Relaxed structures from a DFT study of interstitial B at the coincidence interface of B20 CoSi(001) with O-terminated α-quartz SiO2(0001)

They can include metastable forms and reference structures, such as a clean host or a free molecule. Learned potentials proposed many of the starting structures, and made any amorphous part.

A periodic cell (Co81O84Si116, net moment 21.5 μB), relaxed in r2SCAN with the first 53 atoms held:
281
Lattice="8.7644 0 0 -4.3822 17.5288 0 0.4487 0.4788 22.386" pbc="T T T"
Si 4.961 2.106 0.055
Si 5.24 7.024 0.192
Co 1.742 8.999 0.379
Si 0.798 11.449 0.406
Si 0.875 2.586 0.453
Si -3.545 15.672 0.505
Si 0.904 15.664 0.513
Co 1.72 0.313 0.612
Co 6.08 4.742 0.554
Co 1.71 4.808 0.555
Si 0.775 6.864 0.585
Co 6.117 9.206 0.723
Co 1.696 13.531 0.729
Co 6.09 0.322 0.773
Co -2.66 13.545 0.8
Si -0.496 4.602 1.247
Si 8.268 0.207 1.279
Si -0.508 8.976 1.32
Si 3.876 13.313 1.329
Si 3.868 0.141 1.441
Co 3.057 2.437 1.383
Si 3.843 4.599 1.356
Co -1.408 6.839 1.446
Co 3.075 6.915 1.446
Si 3.875 9.056 1.356
Co -1.292 11.284 1.366
Si -0.504 13.457 1.439
Co 7.423 2.461 1.516
Co 2.893 11.208 1.535
Co -1.381 15.605 1.589
Co 3.031 15.618 1.562
Si 5.923 9.866 20.24
Si 1.779 1.91 20.289
Si 1.935 6.838 20.293
Si 1.665 12.05 20.29
Si -2.712 14.77 20.303
Si 1.408 17.558 20.334
Si 5.902 5.007 20.361
O 5.599 11.293 20.96
O 2.257 5.487 21.055
O 2.32 0.68 21.152
O 5.605 1.396 21.216
O 0.958 2.953 21.24
O -2.026 13.55 21.185
O 5.63 6.295 21.337
O 5.339 15.816 21.296
O 1.158 16.252 21.252
O 1.503 8 21.426
O 6.083 8.739 21.401
O 1.635 10.843 21.438
O 1.351 13.187 21.415
O 6.093 3.86 21.544
Si -2.283 12.115 22.076
Co 0.814 1.567 2.698
Co 5.181 1.574 2.748
Si 1.701 3.799 2.693
Si 6.033 3.771 2.684
Co 0.807 5.926 2.729
Co 5.169 5.914 2.715
Si 6.026 8.148 2.746
Si 1.686 8.172 2.707
Co 0.77 10.276 2.668
Co 5.175 10.332 2.792
Si -2.736 12.511 2.775
Si 1.657 12.559 2.797
Co 5.146 14.697 2.799
Si -2.722 16.947 2.779
Si 1.69 16.936 2.811
Co 0.79 14.713 2.852
Si -1.339 5.959 3.534
Si -1.368 10.346 3.537
Si 3.04 1.593 3.559
Si 7.433 1.582 3.572
Co -0.425 3.711 3.643
Co 3.931 3.713 3.622
Si 3.041 5.969 3.552
Co -0.438 8.108 3.634
Co 3.926 8.101 3.646
Si 3.034 10.342 3.585
Si -1.361 14.731 3.644
Si 3.037 14.738 3.633
Co -0.453 12.466 3.671
Co 3.91 12.48 3.71
Co -0.433 16.876 3.714
Co 3.944 16.888 3.683
Co 1.729 0.288 4.926
Co 6.117 0.289 4.949
Co 1.738 4.636 4.887
Co 6.125 4.626 4.855
Si 0.857 6.771 4.947
Si 5.235 6.763 4.946
Co 1.716 9.049 4.892
Co 6.089 9.015 4.903
Co -2.671 13.412 4.941
Si 0.873 2.407 4.97
Si 5.23 2.406 4.96
Si 0.833 11.161 4.983
Si 5.243 11.168 4.993
Co 1.727 13.395 4.956
Si -3.547 15.559 5.019
Si 0.85 15.561 5.064
Si 8.241 0.208 5.839
Co 3.013 2.429 5.849
Co 7.357 2.468 5.809
Si -0.51 4.607 5.755
Si 3.866 4.579 5.764
Co -1.387 6.822 5.784
Co 2.987 6.826 5.812
Si -0.545 8.983 5.762
Si 3.852 8.959 5.783
Co -1.389 11.217 5.848
Si -0.51 13.361 5.812
Si 3.859 13.376 5.834
Co -1.405 15.634 5.846
Si 3.844 0.211 5.854
Co 2.942 11.237 5.867
Co 2.977 15.622 5.874
Co 0.774 1.542 7.102
Co 5.209 1.504 7.088
Si 1.687 3.74 7.144
Co 0.824 5.903 7.094
Co 5.182 5.891 7.076
Si 6.042 8.134 7.117
Co 0.815 10.238 7.09
Co 5.132 10.285 7.109
Si 6.083 3.732 7.213
Si 1.687 8.121 7.165
Si -2.735 12.53 7.195
Co 0.811 14.681 7.194
Co 5.151 14.711 7.167
Si -2.723 16.937 7.236
Si 1.663 16.937 7.338
Si 1.651 12.489 7.387
Si -1.395 14.646 7.828
Si 3.032 5.946 7.95
Si 7.45 5.993 7.943
Si 7.4 1.532 7.978
Co 3.934 3.72 7.972
Co -0.428 3.785 7.958
Co -0.458 8.099 7.953
Si 2.993 10.295 7.965
Si -1.265 10.4 8.027
Co 3.91 12.467 8.004
Co -0.542 12.566 8.039
Si 2.977 14.695 7.958
Si 3.152 1.586 8.057
Co 3.89 8.07 8.061
Co 3.897 16.924 8.111
Co -0.507 16.817 8.243
Co 6.159 4.726 9.248
Co 6.121 9.058 9.178
Co 1.707 0.438 9.269
Co 1.703 4.637 9.293
Si 5.299 6.82 9.348
Co 1.735 8.939 9.38
Co -2.731 13.396 9.355
Si 0.691 2.435 9.531
Si 0.812 6.813 9.46
Co 0.657 11.134 9.521
Si 5.225 11.124 9.462
Co 1.751 16.008 9.47
Co 5.458 0.867 9.634
Co 1.944 13.394 9.58
Si -2.577 15.743 9.627
Co 7.153 2.681 9.847
Co -0.257 14.54 9.776
Si 4.029 4.731 9.939
Co 4.07 15.073 9.854
Si -0.528 9.102 10.028
Co 2.953 11.084 10.014
Co -1.336 6.987 10.141
Co 3.031 2.509 10.221
Si -0.507 4.73 10.2
Co 2.963 6.699 10.239
Si 4.006 9.048 10.162
Si 3.238 17.672 10.204
Si -1.044 12.372 10.408
Si -0.833 17.648 10.521
Si 4.067 12.931 10.602
Si 1.665 14.777 11.319
Si 5.71 2.164 11.424
Si 1.887 5.129 11.442
Si 1.623 10.046 11.464
O 4.025 8.063 11.579
O 3.818 17.701 11.766
O 0.198 4.956 11.914
O 4.276 2.838 11.991
O 7.101 6.793 12.014
O -1.31 12.089 12.017
O 0.184 14.876 12.082
O -1.129 17.078 12.061
O 4.326 12.814 12.232
O 0.172 9.968 12.283
O 2.627 14.784 12.641
O 6.495 1.869 12.841
O 2.522 4.557 12.829
O 2.519 9.721 12.816
Si -0.701 5.989 12.957
Si 7.862 1.007 13.119
Si 3.63 8.591 13.092
Si -0.567 11.153 13.113
Si -0.459 16.004 13.077
Si 3.641 3.514 13.349
Si 3.674 13.773 13.35
O 0.336 1.948 13.591
O 0.456 6.846 13.689
O 4.893 9.247 13.813
O 0.492 12.066 13.915
O 0.635 16.801 13.941
O 7.347 5.003 14.017
O 3.017 7.397 13.99
O 4.797 14.69 14.011
O 4.776 4.295 14.147
O -1.545 10.402 14.124
O -1.443 15.227 14.078
O 2.908 2.36 14.188
O 3.142 17.532 14.337
O 2.96 12.856 14.461
Si 1.434 2.031 14.792
Si 1.63 7.063 14.772
Si 6.039 9.625 14.873
Si -2.667 14.635 14.942
Si 6.136 4.558 14.981
Si 1.602 12.257 15.074
Si 1.77 17.076 15.056
O 1.5 0.592 15.497
O -2.409 13.122 15.472
O 1.835 5.725 15.634
O 6.567 8.262 15.566
O 6.543 3.193 15.729
O 1.223 8.294 15.73
O 1.958 10.838 15.741
O 2.09 15.706 15.839
O 1.085 3.194 15.857
O 5.832 5.741 16.032
O 5.49 10.644 16.002
O 5.636 0.716 16.053
O 1.036 13.294 16.183
O -2.954 15.556 16.224
Si 1.48 9.595 16.642
Si 5.862 12.091 16.628
Si 1.425 4.552 16.668
Si 6.102 7.188 16.687
Si -3.011 17.084 16.724
Si 5.997 2.109 16.803
Si 1.473 14.674 16.917
O 4.717 7.693 17.343
O 4.507 12.615 17.329
O 0.097 9.997 17.372
O 4.683 2.704 17.517
O 0.083 4.952 17.474
O 4.346 17.269 17.497
O 0.161 15.343 17.559
O 2.684 4.393 17.662
O 2.63 9.295 17.725
O -1.701 11.928 17.709
O -1.713 17.293 17.657
O 7.269 7.057 17.798
O 7.176 1.868 17.873
O 2.611 14.354 18.021
Si 3.815 8.468 18.43
Si -0.635 10.955 18.441
Si 3.778 3.582 18.531
Si -0.677 16.377 18.486
Si 8.16 0.801 18.588
Si -0.533 5.989 18.552
Si 3.777 13.369 18.553
O 0.695 1.553 19.138
O 0.342 17.447 19.134
O 4.734 9.533 19.227
O 0.463 11.85 19.23
O 4.751 4.634 19.317
O 0.668 6.774 19.268
O 4.907 14.187 19.339
O 3.204 7.412 19.466
O -1.425 10.002 19.482
O 3.056 12.268 19.516
O -1.506 15.445 19.5
O 3.046 2.636 19.581
O 7.314 5.179 19.616
O 2.913 17.568 19.723

A periodic cell (BCo81O84Si116), relaxed in r2SCAN with the first 53 atoms held:
282
Lattice="8.7644 0 0 -4.3822 17.5288 0 0.4487 0.4788 22.386" pbc="T T T"
Si 4.961 2.106 0.055
Si 5.24 7.024 0.192
Co 1.742 8.999 0.379
Si 0.798 11.449 0.407
Si 0.875 2.585 0.453
Si -3.545 15.672 0.505
Si 0.904 15.664 0.513
Co 1.72 0.313 0.612
Co 6.08 4.742 0.554
Co 1.71 4.808 0.555
Si 0.775 6.864 0.585
Co 6.117 9.206 0.722
Co 1.696 13.531 0.729
Co 6.09 0.322 0.773
Co -2.66 13.545 0.801
Si -0.496 4.602 1.247
Si 8.269 0.207 1.279
Si -0.508 8.976 1.32
Si 3.877 13.313 1.329
Si 3.868 0.141 1.441
Co 3.057 2.437 1.383
Si 3.843 4.599 1.356
Co -1.408 6.84 1.446
Co 3.075 6.915 1.446
Si 3.875 9.056 1.356
Co -1.292 11.284 1.366
Si -0.504 13.457 1.439
Co 7.423 2.461 1.516
Co 2.893 11.208 1.535
Co -1.381 15.606 1.588
Co 3.031 15.618 1.562
Si 5.923 9.866 20.24
Si 1.779 1.91 20.289
Si 1.935 6.838 20.293
Si 1.665 12.05 20.29
Si -2.712 14.77 20.303
Si 1.408 17.558 20.334
Si 5.902 5.007 20.362
O 5.599 11.293 20.96
O 2.257 5.487 21.055
O 2.32 0.68 21.152
O 5.605 1.396 21.216
O 0.958 2.953 21.24
O -2.026 13.551 21.185
O 5.63 6.295 21.336
O 5.339 15.816 21.296
O 1.158 16.252 21.252
O 1.503 8 21.426
O 6.083 8.739 21.401
O 1.635 10.843 21.438
O 1.351 13.187 21.415
O 6.093 3.86 21.544
Si -2.283 12.115 22.076
Co 0.836 1.57 2.681
Co 5.188 1.593 2.733
Si 1.704 3.803 2.687
Si 6.031 3.796 2.653
Co 0.831 5.946 2.711
Co 5.177 5.954 2.69
Si 1.684 8.2 2.696
Si 6.035 8.173 2.733
Co 0.754 10.286 2.699
Co 5.193 10.337 2.796
Si -2.733 12.509 2.777
Si 1.663 12.564 2.794
Co -3.604 14.709 2.78
Co 0.81 14.725 2.836
Si -2.717 16.947 2.776
Si 1.688 16.943 2.81
Si -1.34 5.954 3.529
Si 3.057 5.981 3.544
Si -1.358 10.35 3.549
Si 3.052 1.592 3.553
Si 7.438 1.595 3.563
Co -0.411 3.733 3.592
Co 3.927 3.719 3.603
Co -0.452 8.097 3.622
Co 3.931 8.12 3.642
Si 3.038 10.355 3.592
Si -1.34 14.728 3.64
Si 3.048 14.731 3.624
Co -0.455 12.474 3.67
Co 3.915 12.479 3.692
Co -0.448 16.871 3.696
Co 3.952 16.894 3.664
Co 1.749 0.281 4.926
Co 6.12 0.272 4.934
Si 0.872 2.408 4.939
Si 5.242 2.402 4.942
Co 1.744 4.641 4.872
Co 6.112 4.63 4.858
Si 0.865 6.779 4.934
Si 5.237 6.764 4.927
Co 1.719 9.03 4.894
Co 6.087 9.022 4.909
Co -2.638 13.405 4.946
Si 0.862 11.167 4.976
Si 5.237 11.17 4.998
Co 1.745 13.403 4.971
Si -3.512 15.566 4.99
Si 0.872 15.561 5.031
Si -0.513 4.597 5.725
Si 3.871 4.575 5.739
Si 3.861 0.214 5.827
Si 8.255 0.247 5.782
Co 3.004 2.428 5.831
Co 7.385 2.468 5.781
Co -1.394 6.819 5.78
Co 2.997 6.828 5.81
Si -0.537 8.976 5.753
Si 3.848 8.978 5.78
Si -0.478 13.348 5.807
Si 3.872 13.373 5.822
Co 3.008 15.639 5.829
Co -1.383 11.21 5.851
Co 2.973 11.236 5.87
Co -1.367 15.628 5.863
Co 5.165 1.512 7.077
Co 0.808 1.558 7.087
Si 1.681 3.744 7.114
Co 0.809 5.897 7.073
Co 5.175 5.893 7.069
Si 1.662 8.124 7.15
Si 6.018 8.126 7.104
Co 0.81 10.256 7.08
Co 5.138 10.292 7.138
Co 0.862 14.671 7.15
Co 5.215 14.707 7.112
Si 6.069 3.717 7.165
Si -2.712 12.525 7.183
Si -2.685 16.934 7.212
Si 1.645 16.943 7.289
Si 1.709 12.521 7.444
Si 7.373 1.551 7.916
Co 3.925 3.722 7.921
Si 3.02 5.934 7.935
Si 7.436 5.958 7.925
Si -1.304 14.621 7.852
Si 3.087 14.86 7.909
Co -0.433 3.753 7.951
Co -0.492 8.068 7.955
Co 3.857 8.064 8.049
Si -1.298 10.343 8.002
Si 2.966 10.297 7.959
Co -0.493 12.533 8.028
Co 3.941 12.515 8.022
Co 3.923 16.992 7.958
Si 3.113 1.576 8.087
Co -0.495 16.805 8.27
Co 6.145 4.677 9.209
Co 6.041 9.015 9.179
Co 1.622 0.299 9.274
Co 1.682 4.633 9.262
Si 5.256 6.765 9.336
Co -2.705 13.36 9.332
Si 0.793 6.785 9.44
Co 1.744 8.891 9.416
Si 5.149 11.104 9.44
Si 0.774 2.398 9.507
Co 0.385 10.825 9.519
Co 2.207 13.718 9.536
Co 1.971 16.249 9.505
Co 5.505 0.861 9.579
B 0.759 12.613 9.836
Co 4.274 15.279 9.76
Si -2.317 15.652 9.753
Co 7.245 2.59 9.852
Si 4.007 4.658 9.919
Co 2.775 11.23 9.947
Co -0.298 14.335 9.863
Co 3.022 2.511 10.111
Co -1.377 6.895 10.148
Si -0.645 8.954 10.069
Si 3.921 9.047 10.145
Si 7.952 0.263 10.197
Si -0.516 4.681 10.172
Co 2.954 6.665 10.217
Si 3.548 0.242 10.484
Si -1.186 12.257 10.474
Si 4.122 13.103 10.495
Si 1.8 14.964 11.279
Si 5.741 2.138 11.401
Si 1.894 5.081 11.416
Si 1.549 9.956 11.42
O 4.044 8.107 11.579
O 3.942 17.735 11.826
O 0.214 4.907 11.905
O 0.246 14.984 11.919
O 4.3 2.746 12
O 7.083 6.7 12.018
O -1.085 17.172 12.032
O -1.412 11.959 12.083
O 4.256 12.82 12.117
O 0.174 9.887 12.354
O 2.571 9.829 12.722
O 2.621 14.822 12.682
O 6.548 1.885 12.814
O 2.559 4.514 12.789
Si -0.677 5.936 12.955
Si -0.421 16.042 12.993
Si 7.912 1.042 13.146
Si 3.643 8.672 13.072
Si -0.563 11.091 13.157
Si 3.681 3.48 13.329
Si 3.676 13.762 13.298
O 0.356 2.01 13.633
O 0.478 6.828 13.653
O 4.905 9.322 13.805
O 0.508 12.066 13.874
O 4.86 14.626 13.923
O 0.675 16.793 13.894
O 3 7.5 13.979
O -1.396 15.201 13.964
O 4.819 4.296 14.094
O 7.401 4.98 14.057
O 2.945 2.372 14.225
O -1.476 10.365 14.239
O 2.989 12.829 14.413
O 3.16 17.571 14.362
Si 1.463 2.07 14.82
Si 1.629 7.092 14.754
Si 6.037 9.627 14.907
Si -2.614 14.625 14.866
Si 6.153 4.537 14.976
Si 1.622 12.251 15.034
Si 1.778 17.082 15.039
O 1.505 0.631 15.522
O -2.366 13.129 15.458
O 1.875 5.761 15.62
O 6.516 8.235 15.568
O 6.536 3.166 15.72
O 1.178 8.301 15.721
O 1.959 10.829 15.709
O 2.097 15.714 15.827
O 1.117 3.234 15.878
O 5.601 0.703 16.037
O 5.829 5.709 16.038
O 5.489 10.656 16.026
O 1.069 13.294 16.144
O -2.92 15.579 16.118
Si 1.472 9.6 16.628
Si 5.879 12.113 16.622
Si 1.457 4.599 16.668
Si 6.079 7.159 16.694
Si -2.996 17.076 16.704
Si 5.991 2.085 16.797
Si 1.485 14.672 16.897
O 4.694 7.661 17.349
O 4.522 12.647 17.313
O 0.101 10.015 17.369
O 4.693 2.699 17.527
O 0.111 4.999 17.466
O 4.371 17.224 17.506
O 0.169 15.322 17.551
O -1.7 17.263 17.642
O 2.712 4.431 17.665
O 2.63 9.29 17.703
O -1.693 11.949 17.713
O 7.186 1.822 17.843
O 7.249 7.058 17.804
O 2.616 14.357 18.009
Si 3.808 8.466 18.425
Si -0.638 10.962 18.441
Si 3.783 3.585 18.529
Si 3.779 13.373 18.546
Si -0.665 16.358 18.48
Si 8.172 0.772 18.581
Si -0.538 6.002 18.556
O 0.697 1.539 19.136
O 0.347 17.435 19.128
O 4.737 9.522 19.223
O 0.457 11.848 19.241
O 4.748 4.631 19.328
O 0.648 6.792 19.293
O 4.903 14.188 19.344
O 3.194 7.415 19.464
O -1.43 10 19.473
O 3.05 12.267 19.5
O -1.5 15.434 19.498
O 3.038 2.637 19.569
O 7.31 5.169 19.603
O 2.914 17.561 19.724

A periodic cell (BCo81O84Si116), relaxed in r2SCAN with the first 53 atoms held:
282
Lattice="8.7644 0 0 -4.3822 17.5288 0 0.4487 0.4788 22.386" pbc="T T T"
Si 4.961 2.106 0.055
Si 5.24 7.024 0.192
Co 1.742 8.999 0.379
Si 0.798 11.449 0.407
Si 0.875 2.585 0.453
Si -3.545 15.672 0.505
Si 0.904 15.664 0.513
Co 1.72 0.313 0.612
Co 6.08 4.742 0.554
Co 1.71 4.808 0.555
Si 0.775 6.864 0.585
Co 6.117 9.206 0.722
Co 1.696 13.531 0.729
Co 6.09 0.322 0.773
Co -2.66 13.545 0.801
Si -0.496 4.602 1.247
Si 8.269 0.207 1.279
Si -0.508 8.976 1.32
Si 3.877 13.313 1.329
Si 3.868 0.141 1.441
Co 3.057 2.437 1.383
Si 3.843 4.599 1.356
Co -1.408 6.84 1.446
Co 3.075 6.915 1.446
Si 3.875 9.056 1.356
Co -1.292 11.284 1.366
Si -0.504 13.457 1.439
Co 7.423 2.461 1.516
Co 2.893 11.208 1.535
Co -1.381 15.606 1.588
Co 3.031 15.618 1.562
Si 5.923 9.866 20.24
Si 1.779 1.91 20.289
Si 1.935 6.838 20.293
Si 1.665 12.05 20.29
Si -2.712 14.77 20.303
Si 1.408 17.558 20.334
Si 5.902 5.007 20.362
O 5.599 11.293 20.96
O 2.257 5.487 21.055
O 2.32 0.68 21.152
O 5.605 1.396 21.216
O 0.958 2.953 21.24
O -2.026 13.551 21.185
O 5.63 6.295 21.336
O 5.339 15.816 21.296
O 1.158 16.252 21.252
O 1.503 8 21.426
O 6.083 8.739 21.401
O 1.635 10.843 21.438
O 1.351 13.187 21.415
O 6.093 3.86 21.544
Si -2.283 12.115 22.076
Si 6.036 3.796 2.65
Co 0.84 1.566 2.688
Co 5.189 1.591 2.732
Si 1.706 3.799 2.69
Co 0.841 5.944 2.71
Co 5.184 5.955 2.684
Si 1.689 8.2 2.693
Si 6.041 8.174 2.729
Co 0.756 10.285 2.696
Co 5.198 10.339 2.792
Si -2.733 12.513 2.779
Si 1.662 12.565 2.794
Co 0.807 14.724 2.842
Co 5.154 14.71 2.785
Si -2.721 16.944 2.785
Si 1.687 16.939 2.81
Si -1.326 5.952 3.524
Si 3.064 5.977 3.54
Si -1.354 10.355 3.546
Si 3.049 1.588 3.561
Si 7.446 1.587 3.56
Co -0.404 3.728 3.595
Co 3.93 3.719 3.6
Co -0.442 8.096 3.62
Co 3.94 8.12 3.637
Si 3.045 10.356 3.587
Si -1.349 14.729 3.644
Si 3.041 14.732 3.636
Co -0.459 12.48 3.674
Co 3.915 12.482 3.69
Co -0.45 16.874 3.694
Co 3.946 16.882 3.677
Co 1.729 0.276 4.948
Co 6.141 0.261 4.937
Si 5.257 2.406 4.914
Co 1.755 4.631 4.879
Co 6.131 4.633 4.854
Si 0.884 6.778 4.928
Si 5.26 6.77 4.916
Co 1.736 9.031 4.888
Co 6.105 9.023 4.899
Si 0.872 2.399 4.962
Si 0.857 11.163 4.966
Si 5.244 11.172 4.995
Co -2.661 13.409 4.951
Co 1.734 13.4 4.973
Si -3.536 15.557 5.018
Si 0.871 15.565 5.031
Si -0.488 4.602 5.731
Si 3.888 4.588 5.729
Si -0.526 8.976 5.743
Si 3.855 0.204 5.818
Si 8.256 0.217 5.815
Co 3.009 2.431 5.844
Co 7.406 2.463 5.772
Co -1.372 6.814 5.77
Co 3.025 6.83 5.79
Si 3.873 8.978 5.772
Co -1.382 11.217 5.847
Si -0.51 13.362 5.814
Si 3.866 13.36 5.83
Co 2.972 11.223 5.856
Co -1.387 15.619 5.859
Co 3.001 15.633 5.892
Co 5.196 1.526 7.023
Si 1.7 3.738 7.135
Si 6.098 3.778 7.121
Co 0.856 5.91 7.066
Co 5.228 5.913 7.062
Si 1.709 8.123 7.138
Si 6.074 8.145 7.101
Co 0.818 10.234 7.067
Co 5.17 10.284 7.119
Co 0.82 14.69 7.133
Co 0.727 1.518 7.175
Si -2.725 12.541 7.207
Co 5.15 14.718 7.165
Si -2.69 16.916 7.206
Si 1.646 12.483 7.345
Si 1.692 16.953 7.31
Si 7.238 1.651 7.893
Co 3.973 3.766 7.899
Si -1.276 5.971 7.931
Si 3.075 5.957 7.915
Co -0.436 8.077 7.936
Si 3.002 10.287 7.934
Si -1.359 14.669 7.895
Co -0.41 3.778 7.958
Co 3.925 8.066 8.048
Si -1.24 10.41 8.03
Co 3.899 12.484 8.024
Co -0.536 12.565 8.028
Si 2.938 14.646 7.955
Si 3.231 1.617 8.075
Co -0.438 16.851 8.128
Co 3.937 16.924 8.203
Co 1.785 0.391 9.21
B 8.694 1.059 9.201
Co 6.219 4.657 9.219
Co 6.158 9.045 9.177
Co 1.788 4.668 9.275
Si 5.354 6.782 9.327
Co -2.723 13.377 9.349
Si 0.862 6.803 9.42
Co 1.784 8.908 9.386
Co 0.694 11.088 9.436
Si 5.254 11.118 9.449
Co 1.675 15.958 9.422
Co 5.419 0.853 9.58
Co 1.84 13.304 9.612
Si 1.096 2.58 9.725
Si -2.73 15.701 9.743
Co 3.94 14.949 9.83
Co 7.499 2.478 9.926
Si 4.097 4.708 9.915
Co -0.541 14.94 9.932
Si -0.483 9.104 9.987
Co 2.935 11.072 9.979
Co 3.297 2.553 10.101
Co -1.288 6.976 10.133
Si 4.038 9.036 10.143
Si -0.456 4.706 10.157
Co 3.023 6.699 10.226
Si -0.776 12.625 10.369
Si 3.012 17.427 10.377
Si -0.792 17.421 10.466
Si 4.068 12.897 10.597
Si 5.727 2.151 11.324
Si 1.671 14.717 11.288
Si 1.939 5.167 11.434
Si 1.601 10.002 11.409
O 4.059 8.07 11.572
O 0.251 4.963 11.891
O -1.15 12.205 11.938
O 3.696 17.527 11.885
O 4.3 2.73 11.987
O 7.152 6.794 11.993
O 0.175 14.974 12.019
O -1.091 17.193 12.101
O 0.139 9.963 12.208
O 4.298 12.737 12.227
O 6.585 1.951 12.733
O 2.555 14.687 12.669
O 2.572 4.519 12.781
O 2.493 9.711 12.771
Si -0.661 5.974 12.937
Si -0.54 11.191 13.043
Si 7.861 1.011 13.14
Si 3.627 8.607 13.07
Si -0.449 16.067 13.078
Si 3.68 3.472 13.313
Si 3.673 13.727 13.338
O 0.39 1.912 13.538
O 0.482 6.84 13.68
O 4.866 9.295 13.8
O 0.553 12.02 13.893
O 4.819 14.67 13.932
O 7.387 4.98 13.987
O 3.031 7.411 13.978
O -1.583 10.47 14.018
O 0.665 16.817 13.955
O 4.818 4.282 14.082
O -1.431 15.26 14.06
O 2.939 2.363 14.204
O 3.114 17.658 14.437
O 3.017 12.829 14.5
Si 1.453 2.037 14.772
Si 1.65 7.069 14.767
Si 6.045 9.67 14.823
Si 6.158 4.558 14.944
Si -2.669 14.653 14.901
Si 1.633 12.245 15.074
Si 1.754 17.111 15.107
O 1.507 0.615 15.507
O 6.573 8.304 15.522
O -2.395 13.155 15.463
O 1.864 5.734 15.631
O 6.535 3.199 15.72
O 1.229 8.299 15.72
O 1.075 3.216 15.813
O 1.978 10.838 15.769
O 2.099 15.734 15.866
O 5.852 5.772 15.963
O 5.523 10.676 15.974
O 5.576 0.729 16.102
O 1.043 13.306 16.148
O -2.998 15.576 16.171
Si 6.119 7.214 16.639
Si 1.486 9.588 16.649
Si 5.883 12.116 16.616
Si 1.427 4.557 16.651
Si -3.02 17.089 16.715
Si 5.991 2.129 16.813
Si 1.477 14.672 16.912
O 4.735 7.697 17.323
O 4.526 12.616 17.331
O 0.1 9.989 17.373
O 4.693 2.742 17.533
O 0.086 4.966 17.455
O 4.342 17.273 17.496
O 0.161 15.328 17.561
O -1.718 17.265 17.647
O 2.668 4.385 17.664
O 2.632 9.273 17.731
O -1.679 11.941 17.695
O 7.286 7.072 17.751
O 7.184 1.881 17.866
O 2.612 14.336 18.014
Si 3.826 8.451 18.423
Si -0.633 10.953 18.435
Si 3.768 3.595 18.542
Si -0.537 6.001 18.532
Si -0.674 16.367 18.484
Si 8.161 0.809 18.585
Si 3.782 13.362 18.552
O 0.7 1.555 19.132
O 0.341 17.441 19.132
O 4.738 9.514 19.229
O 0.465 11.841 19.232
O 4.728 4.647 19.34
O 0.656 6.777 19.279
O 4.905 14.19 19.34
O 3.207 7.39 19.454
O -1.431 10.002 19.472
O 3.058 12.262 19.514
O -1.501 15.439 19.504
O 3.049 2.632 19.585
O 7.293 5.189 19.58
O 2.911 17.577 19.719
